Relaxed structures from a DFT study of the (31-44) twin boundary in hcp Zr

They can include metastable forms and reference structures, such as a clean host or a free molecule. Learned potentials proposed many of the starting structures, and made any amorphous part.

One form of the boundary (Zr80), relaxed in r2SCAN:
80
Lattice="6.0905 0 0 1.729 11.5719 0 0 0 26.7912" pbc="T T T"
Zr 5.385 10.356 0.093
Zr 2.342 9.428 0.282
Zr 4.541 1.807 0.576
Zr 1.484 0.901 0.778
Zr 5.471 4.885 1.484
Zr 2.414 3.979 1.687
Zr 6.342 7.93 1.98
Zr 3.299 7.002 2.17
Zr 7.148 11.033 2.724
Zr 4.084 10.101 2.946
Zr 6.224 2.416 3.262
Zr 3.156 1.519 3.459
Zr 1.179 5.592 4.121
Zr 4.186 4.633 4.449
Zr 2.01 8.574 4.537
Zr 5.048 7.61 4.803
Zr 0.947 0.056 5.598
Zr 5.76 10.8 5.552
Zr 1.775 2.974 5.831
Zr 4.795 2.141 6.083
Zr 6.24 5.28 7.13
Zr 3.317 6.295 7.184
Zr 7.181 8.302 7.205
Zr 3.991 9.318 7.221
Zr 3.126 3.532 8.437
Zr 2.453 0.509 8.474
Zr 6.317 2.516 8.454
Zr 7.105 11.066 8.528
Zr 5.659 7.927 9.575
Zr 2.64 8.76 9.827
Zr 4.895 5.014 10.106
Zr 1.811 5.842 10.06
Zr 4.183 1.824 10.855
Zr 1.146 2.788 11.121
Zr 5.051 10.419 11.209
Zr 2.044 11.378 11.538
Zr 4.02 7.305 12.199
Zr 7.089 8.202 12.396
Zr 3.219 4.315 12.712
Zr 6.284 5.247 12.934
Zr 2.434 1.216 13.489
Zr 5.478 2.144 13.678
Zr 3.278 9.765 13.971
Zr 6.336 10.671 14.174
Zr 2.348 6.687 14.88
Zr 5.406 7.593 15.082
Zr 1.477 3.642 15.376
Zr 4.521 4.57 15.565
Zr 0.671 0.539 16.12
Zr 3.736 1.471 16.342
Zr 1.595 9.156 16.658
Zr 4.664 10.053 16.855
Zr 6.64 5.98 17.516
Zr 3.633 6.939 17.845
Zr 5.809 2.997 17.933
Zr 2.772 3.962 18.199
Zr 2.06 0.772 18.947
Zr 6.873 11.516 18.993
Zr 6.044 8.598 19.226
Zr 3.025 9.431 19.479
Zr 1.579 6.292 20.525
Zr 3.829 2.254 20.617
Zr 0.638 3.27 20.6
Zr 4.502 5.277 20.58
Zr 4.693 8.04 21.832
Zr 1.503 9.056 21.849
Zr 0.715 0.506 21.924
Zr 5.367 11.063 21.87
Zr 2.16 3.645 22.971
Zr 5.18 2.812 23.223
Zr 6.008 5.73 23.456
Zr 2.924 6.558 23.502
Zr 3.636 9.748 24.251
Zr 6.674 8.783 24.517
Zr 2.769 1.153 24.605
Zr 5.776 0.194 24.933
Zr 3.799 4.267 25.595
Zr 0.731 3.37 25.792
Zr 4.6 7.257 26.107
Zr 1.536 6.325 26.33

One form of the boundary (Zr80), relaxed in r2SCAN:
80
Lattice="6.0905 0 0 1.729 11.5719 0 0 0 26.7835" pbc="T T T"
Zr 4.026 11.186 -0.001
Zr 7.003 10.251 0.386
Zr 3.095 2.532 0.634
Zr 6.13 1.655 0.8
Zr 4.027 5.728 1.445
Zr 0.97 4.841 1.691
Zr 4.893 8.723 2.096
Zr 1.835 7.783 2.347
Zr 4.01 0.282 2.929
Zr 2.705 10.9 2.886
Zr 4.817 3.266 3.178
Zr 1.722 2.346 3.464
Zr 2.644 5.402 4.313
Zr 5.675 6.399 4.279
Zr 6.663 9.452 4.646
Zr 3.598 8.696 4.892
Zr 5.775 0.721 5.6
Zr 3.414 2.913 5.803
Zr 6.478 3.723 5.934
Zr 4.433 11.455 5.944
Zr 1.925 7.078 6.729
Zr 5.53 8.725 7.251
Zr 4.978 5.844 7.442
Zr 2.23 10.104 8.013
Zr 2.354 4.42 8.063
Zr 1.433 1.524 8.25
Zr 4.611 2.347 8.312
Zr 5.328 11.117 9.03
Zr 7.158 7.278 9.527
Zr 4.061 7.9 9.714
Zr 6.266 4.162 10.159
Zr 3.279 5.115 10.615
Zr 5.713 1.069 10.91
Zr 2.681 2.082 10.947
Zr 6.366 9.52 11.369
Zr 3.321 10.447 11.383
Zr 5.601 6.528 12.179
Zr 2.519 7.468 12.441
Zr 4.671 3.455 12.892
Zr 1.583 4.309 13.029
Zr 3.794 0.386 13.391
Zr 0.817 1.321 13.778
Zr 4.725 9.04 14.026
Zr 1.69 9.917 14.192
Zr 3.793 5.844 14.837
Zr 6.85 6.731 15.083
Zr 2.926 2.848 15.488
Zr 5.984 3.789 15.739
Zr 5.114 0.672 16.278
Zr 3.809 11.29 16.321
Zr 3.003 8.306 16.57
Zr 6.098 9.226 16.856
Zr 2.144 5.173 17.671
Zr 5.176 6.17 17.705
Zr 1.156 2.12 18.037
Zr 4.221 2.876 18.284
Zr 2.045 10.851 18.991
Zr 4.406 8.659 19.194
Zr 3.386 0.117 19.335
Zr 1.342 7.849 19.326
Zr 5.895 4.494 20.121
Zr 2.289 2.847 20.643
Zr 2.841 5.728 20.834
Zr 5.589 1.468 21.404
Zr 5.466 7.152 21.455
Zr 6.387 10.048 21.642
Zr 3.209 9.225 21.703
Zr 2.491 0.455 22.421
Zr 0.662 4.294 22.918
Zr 3.759 3.672 23.105
Zr 1.553 7.41 23.551
Zr 4.541 6.456 24.007
Zr 5.138 9.489 24.339
Zr 2.106 10.502 24.302
Zr 4.498 1.124 24.774
Zr 1.454 2.052 24.761
Zr 2.218 5.044 25.571
Zr 5.301 4.104 25.833
Zr 3.148 8.117 26.284
Zr 6.236 7.262 26.421

One form of the boundary (Zr84), relaxed in r2SCAN:
84
Lattice="6.0905 0 0 1.729 11.5719 0 0 0 28.1835" pbc="T T T"
Zr 2.817 0.963 0.346
Zr 5.85 0.057 0.554
Zr 3.618 3.954 0.985
Zr 0.55 3.073 1.186
Zr 4.633 7.098 1.743
Zr 1.556 6.169 2.088
Zr 5.505 10.088 2.205
Zr 2.449 9.149 2.475
Zr 1.431 0.76 3.199
Zr 4.43 1.58 3.245
Zr 5.259 4.519 3.539
Zr 2.188 3.688 3.785
Zr 3.624 6.858 4.783
Zr 6.787 7.826 4.855
Zr 4.58 9.892 4.855
Zr 7.483 10.848 4.871
Zr 3.716 4.106 6.15
Zr 6.618 5.062 6.134
Zr 2.76 1.073 6.223
Zr 5.922 2.04 6.15
Zr 3.053 9.474 7.22
Zr 6.123 10.305 7.466
Zr 2.296 6.546 7.806
Zr 5.294 7.366 7.761
Zr 1.584 3.363 8.531
Zr 4.641 4.302 8.8
Zr 0.692 0.383 8.918
Zr 3.768 1.313 9.263
Zr 1.414 8.859 9.82
Zr 4.482 9.74 10.02
Zr 6.715 5.843 10.451
Zr 3.682 6.749 10.659
Zr 5.903 2.754 11.143
Zr 2.861 3.681 11.345
Zr 6.735 11.283 11.714
Zr 1.971 0.606 11.929
Zr 5.861 8.24 12.455
Zr 2.823 9.118 12.642
Zr 4.984 5.18 13.168
Zr 1.949 6.075 13.383
Zr 4.094 2.105 13.752
Zr 1.052 3.032 13.954
Zr 5.003 10.609 14.438
Zr 1.969 11.515 14.646
Zr 4.202 7.618 15.077
Zr 7.27 8.499 15.277
Zr 3.187 4.473 15.834
Zr 6.263 5.403 16.179
Zr 2.314 1.484 16.297
Zr 5.371 2.422 16.566
Zr 3.39 9.992 17.336
Zr 6.388 10.811 17.291
Zr 2.561 7.053 17.631
Zr 5.631 7.884 17.877
Zr 3.239 1.68 18.947
Zr 1.033 3.746 18.947
Zr 4.195 4.713 18.874
Zr 0.337 0.724 18.963
Zr 1.201 6.51 20.226
Zr 4.104 7.466 20.242
Zr 1.897 9.532 20.242
Zr 5.06 10.499 20.314
Zr 4.767 2.098 21.312
Zr 1.696 1.267 21.558
Zr 2.525 4.206 21.852
Zr 5.524 5.025 21.898
Zr 6.236 8.208 22.622
Zr 3.179 7.27 22.892
Zr 7.128 11.189 23.009
Zr 4.051 10.259 23.354
Zr 6.405 2.713 23.911
Zr 3.337 1.832 24.112
Zr 1.105 5.729 24.543
Zr 4.138 4.823 24.751
Zr 1.916 8.818 25.235
Zr 4.959 7.891 25.436
Zr 1.084 0.289 25.805
Zr 5.848 10.966 26.021
Zr 1.959 3.332 26.547
Zr 4.996 2.454 26.733
Zr 2.836 6.392 27.259
Zr 5.871 5.497 27.475
Zr 3.725 9.467 27.844
Zr 6.768 8.54 28.046

The cleaved cell (Zr80, net moment 1.8 μB), relaxed in r2SCAN:
80
Lattice="6.0905 0 0 1.729 11.5719 0 0 0 39.7835" pbc="T T F"
Zr 1.324 0.213 6.905
Zr 4.513 1.661 7.11
Zr 1.652 3.049 7.519
Zr 5.647 6.348 8.018
Zr 2.704 6.306 8.05
Zr 6.932 10.165 8.337
Zr 3.899 9.17 8.761
Zr 2.986 0.732 9.372
Zr 6.074 1.397 9.433
Zr 4.026 3.765 9.542
Zr 1.018 4.681 9.962
Zr 1.288 7.745 10.272
Zr 4.327 6.732 10.598
Zr 2.539 10.579 11.157
Zr 5.595 9.973 11.299
Zr 1.824 2.198 11.855
Zr 4.817 1.34 12.179
Zr 2.632 5.134 12.519
Zr 5.626 4.331 12.66
Zr 3.516 8.326 13.145
Zr 6.556 7.364 13.286
Zr 4.283 11.356 13.81
Zr 7.33 10.413 14.02
Zr 3.485 2.854 14.563
Zr 0.432 1.968 14.706
Zr 4.341 5.908 15.111
Zr 1.255 4.997 15.363
Zr 5.197 8.902 15.793
Zr 2.145 8.038 15.997
Zr 4.343 0.415 16.476
Zr 3.028 11.089 16.7
Zr 5.212 3.474 17.179
Zr 2.16 2.564 17.396
Zr 6.074 6.535 17.834
Zr 3.02 5.623 18.007
Zr 6.931 9.592 18.467
Zr 3.881 8.675 18.687
Zr 6.067 1.064 19.15
Zr 3.022 0.158 19.371
Zr 0.852 4.13 19.828
Zr 3.893 3.227 20.046
Zr 1.715 7.174 20.476
Zr 4.751 6.267 20.705
Zr 2.579 10.224 21.153
Zr 5.622 9.314 21.357
Zr 1.722 1.723 21.821
Zr 4.769 0.807 22.034
Zr 2.58 4.769 22.492
Zr 5.621 3.859 22.708
Zr 3.45 7.826 23.161
Zr 6.491 6.921 23.364
Zr 4.328 10.883 23.798
Zr 7.363 9.97 24.055
Zr 3.459 2.352 24.501
Zr 0.411 1.446 24.709
Zr 4.321 5.422 25.153
Zr 1.272 4.499 25.368
Zr 5.179 8.468 25.808
Zr 2.119 7.534 26.053
Zr 6.056 11.548 26.508
Zr 3.017 10.624 26.661
Zr 5.187 3.019 27.145
Zr 2.128 2.099 27.396
Zr 6.008 6.024 27.842
Zr 2.975 5.15 28.004
Zr 6.943 9.152 28.473
Zr 3.899 8.245 28.713
Zr 6.104 0.557 29.177
Zr 4.757 11.187 29.414
Zr 0.906 3.734 29.909
Zr 3.932 2.631 30.054
Zr 1.66 6.814 30.321
Zr 4.574 5.651 30.784
Zr 2.383 9.703 31.151
Zr 5.499 8.69 31.256
Zr 1.632 1.213 31.709
Zr 4.666 0.249 31.932
Zr 2.531 4.009 32.483
Zr 5.635 3.261 32.584
Zr 6.587 6.204 32.878

The cleaved cell (Zr80, net moment 1.2 μB), relaxed in r2SCAN under constraints:
80
Lattice="6.0905 0 0 1.729 11.5719 0 0 0 39.7835" pbc="T T F"
Zr 1.077 7.076 7.014
Zr 4.127 7.965 7.169
Zr 6.324 4.111 7.551
Zr 3.256 5.102 7.774
Zr 5.506 1.094 8.238
Zr 2.44 2.058 8.371
Zr 6.368 9.477 8.652
Zr 3.334 10.55 8.891
Zr 5.55 6.455 9.478
Zr 2.51 7.502 9.72
Zr 4.678 3.42 10.116
Zr 1.635 4.376 10.296
Zr 3.84 0.397 10.702
Zr 0.836 1.326 11.005
Zr 4.727 9.03 11.323
Zr 1.69 9.917 11.489
Zr 3.793 5.844 12.134
Zr 6.85 6.731 12.38
Zr 2.926 2.848 12.785
Zr 5.984 3.789 13.036
Zr 5.114 0.672 13.575
Zr 3.809 11.29 13.618
Zr 3.003 8.306 13.867
Zr 6.098 9.226 14.153
Zr 2.144 5.173 14.968
Zr 5.176 6.17 15.002
Zr 1.156 2.12 15.335
Zr 4.221 2.876 15.581
Zr 2.045 10.851 16.289
Zr 4.406 8.659 16.492
Zr 3.386 0.117 16.633
Zr 1.342 7.849 16.623
Zr 5.895 4.494 17.418
Zr 2.289 2.847 17.94
Zr 2.841 5.728 18.131
Zr 5.589 1.468 18.702
Zr 5.466 7.152 18.752
Zr 6.387 10.048 18.939
Zr 3.209 9.225 19.001
Zr 2.491 0.455 19.719
Zr 0.662 4.294 20.216
Zr 3.759 3.672 20.403
Zr 1.553 7.41 20.848
Zr 4.541 6.456 21.304
Zr 5.138 9.489 21.636
Zr 2.106 10.502 21.599
Zr 4.498 1.124 22.072
Zr 1.454 2.052 22.058
Zr 2.218 5.044 22.868
Zr 5.301 4.104 23.13
Zr 3.148 8.117 23.581
Zr 6.236 7.262 23.718
Zr 4.026 11.186 24.08
Zr 7.003 10.251 24.467
Zr 3.095 2.532 24.715
Zr 6.149 1.657 24.933
Zr 4.021 5.702 25.497
Zr 0.989 4.77 25.745
Zr 4.839 8.742 26.219
Zr 1.81 7.803 26.405
Zr 3.983 0.241 26.86
Zr 2.67 10.912 26.987
Zr 4.821 3.263 27.361
Zr 1.773 2.365 27.642
Zr 5.702 6.319 28.184
Zr 2.683 5.455 28.399
Zr 6.654 9.39 28.865
Zr 3.604 8.493 29.135
Zr 5.752 0.846 29.51
Zr 4.408 11.485 29.735
Zr 6.57 3.961 30.082
Zr 3.526 2.938 30.28
Zr 1.296 7.035 30.79
Zr 4.335 5.971 31.087
Zr 2.154 10.091 31.465
Zr 5.234 9.167 31.635
Zr 1.256 1.612 32.049
Zr 4.324 0.638 32.244
Zr 2.099 4.494 32.589
Zr 5.131 3.602 32.77

The cleaved cell (Zr80, net moment 0.4 μB), relaxed in r2SCAN under constraints:
80
Lattice="6.0905 0 0 1.729 11.5719 0 0 0 39.7835" pbc="T T F"
Zr 2.771 2.329 6.969
Zr 5.831 3.236 7.149
Zr 3.697 10.91 7.49
Zr 4.993 0.35 7.652
Zr 2.898 7.855 8.109
Zr 5.893 8.78 8.314
Zr 1.988 4.663 8.711
Zr 5.029 5.761 8.976
Zr 1.163 1.643 9.44
Zr 4.234 2.669 9.65
Zr 2.068 10.21 9.971
Zr 5.135 11.154 10.214
Zr 1.262 7.187 10.655
Zr 4.293 8.089 10.907
Zr 6.398 4.165 11.381
Zr 3.345 5.04 11.62
Zr 5.53 1.088 12.125
Zr 2.488 2.003 12.319
Zr 6.417 9.601 12.664
Zr 3.375 10.515 12.843
Zr 5.558 6.526 13.406
Zr 2.513 7.458 13.635
Zr 4.679 3.471 14.089
Zr 1.626 4.391 14.265
Zr 3.791 0.412 14.728
Zr 0.785 1.333 15.003
Zr 4.727 8.997 15.306
Zr 1.69 9.917 15.453
Zr 3.793 5.844 16.098
Zr 6.85 6.731 16.343
Zr 2.926 2.848 16.749
Zr 5.984 3.789 16.999
Zr 5.114 0.672 17.539
Zr 3.809 11.29 17.581
Zr 3.003 8.306 17.83
Zr 6.098 9.226 18.116
Zr 2.144 5.173 18.932
Zr 5.176 6.17 18.966
Zr 1.156 2.12 19.298
Zr 4.221 2.876 19.545
Zr 2.045 10.851 20.252
Zr 4.406 8.659 20.455
Zr 3.386 0.117 20.596
Zr 1.342 7.849 20.587
Zr 5.895 4.494 21.381
Zr 2.289 2.847 21.904
Zr 2.841 5.728 22.094
Zr 5.589 1.468 22.665
Zr 5.466 7.152 22.715
Zr 6.387 10.048 22.903
Zr 3.209 9.225 22.964
Zr 2.491 0.455 23.682
Zr 0.662 4.294 24.179
Zr 3.759 3.672 24.366
Zr 1.553 7.41 24.812
Zr 4.541 6.456 25.267
Zr 5.138 9.489 25.599
Zr 2.106 10.502 25.563
Zr 4.498 1.124 26.035
Zr 1.454 2.052 26.022
Zr 2.218 5.044 26.832
Zr 5.301 4.104 27.094
Zr 3.148 8.117 27.545
Zr 6.236 7.262 27.682
Zr 4.026 11.186 28.043
Zr 7.003 10.251 28.43
Zr 3.095 2.532 28.679
Zr 6.17 1.651 28.961
Zr 4.023 5.697 29.474
Zr 1.003 4.726 29.755
Zr 4.838 8.773 30.134
Zr 1.789 7.744 30.363
Zr 3.915 0.276 30.785
Zr 2.603 10.793 30.987
Zr 4.719 3.317 31.287
Zr 1.723 2.362 31.535
Zr 5.598 6.386 32.063
Zr 2.618 5.452 32.255
Zr 6.46 9.328 32.615
Zr 3.414 8.464 32.814
